Relaxed crystal structures

CaPdPo (F-43m), relaxed in r2SCAN:
{"group": "F-43m", "cell": {"a": 6.788}, "sites": [["Po", "4a", 0, 0, 0], ["Ca", "4b", 0.5, 0.5, 0.5], ["Pd", "4c", 0.25, 0.25, 0.25]]}

LiCaIr (P63/mmc), relaxed in r2SCAN:
{"group": "P6_3/mmc", "cell": {"a": 4.31, "c": 6.95}, "sites": [["Ca", "2a", 0, 0, 0], ["Li", "2d", "1/3", "2/3", 0.75], ["Ir", "2c", "1/3", "2/3", 0.25]]}

BaCaSn (P4/nmm), relaxed in r2SCAN:
{"group": "P4/nmm", "origin": 2, "cell": {"a": 5.272, "c": 8.415}, "sites": [["Ca", "2a", 0.75, 0.25, 0], ["Ba", "2c", 0.25, 0.25, 0.6445], ["Sn", "2c", 0.25, 0.25, 0.224]]}

RaCaSn (P4/nmm), relaxed in r2SCAN:
{"group": "P4/nmm", "origin": 2, "cell": {"a": 5.345, "c": 8.569}, "sites": [["Ca", "2a", 0.75, 0.25, 0], ["Ra", "2c", 0.25, 0.25, 0.6454], ["Sn", "2c", 0.25, 0.25, 0.2175]]}
